Crystal record: SrMg2PAs (P4mm)

The formula and the starting structure were drawn at random, so another structure may well be more stable.

Method
We optimised the atoms and lattice with plane-wave r2SCAN in our DFT code, keeping the symmetry. We then ran TPSS (VASP) on the result. For comparison we relaxed it with PBEsol (our DFT code) and the machine-learned potential PET-OMAD-S.

Computing times, on virtual CPUs of a shared Intel Xeon (Granite Rapids) server
Method | k-points | One run
r2SCAN (our DFT code) | 6×6×4 | 17 s on 1 CPU
r2SCAN (VASP) | 6×6×4 | not given
PBEsol (our DFT code) | 6×6×4 | 9.1 s on 1 CPU
TPSS (VASP) | 6×6×4 | not given
HSE03 (our DFT code) | 4×4×2 | 2 min on 1 CPU
PET-OMAD-S | n/a | under 1 s on 1 CPU
One run is the wall time to compute the 5-atom cell from scratch, at fixed geometry with those k-points, plus any analysis of its bands, orbitals and charges, which differs between methods.

A machine-learned potential finds that this structure, once disturbed, distorts and gains at least 46 meV per atom. The formation energy's elemental references include orthorhombic P.

Structure
data_SrMg2PAs
_symmetry_space_group_name_H-M 'P4mm'
_symmetry_Int_Tables_number 99
_cell_length_a 4.42
_cell_length_b 4.42
_cell_length_c 6.934
_cell_angle_alpha 90
_cell_angle_beta 90
_cell_angle_gamma 90
loop_
_atom_site_label
_atom_site_fract_x
_atom_site_fract_y
_atom_site_fract_z
Mg1 0 0.5 0.562
P1 0.5 0.5 0.3964
As1 0 0 0.8077
Sr1 0.5 0.5 0.9722

Sr has 4 As at 3.33 and 1 P at 2.94 Å.

Properties
Property | r2SCAN | PBEsol | PET-OMAD-S | TPSS
Band gap (eV) | 2.03 | 1.54 | n/a | 1.75
Formation energy (eV/atom) | −1.016 | −0.825 | −0.827 | n/a
Volume per atom (Å³) | 27.09 | 26.59 | 26.62 | n/a
Harmonic-mean electron mass (m_e) | 0.371 | 0.345 | n/a | n/a
Harmonic-mean hole mass (m_e) | 0.64 | 0.58 | n/a | n/a

In r2SCAN the gap is indirect; the valence edge is mainly As p and P p; the conduction edge is mainly Sr d and Mg s.

Stability
At 0 K, PET-OMAD-S finds almost no stiffness against one strain.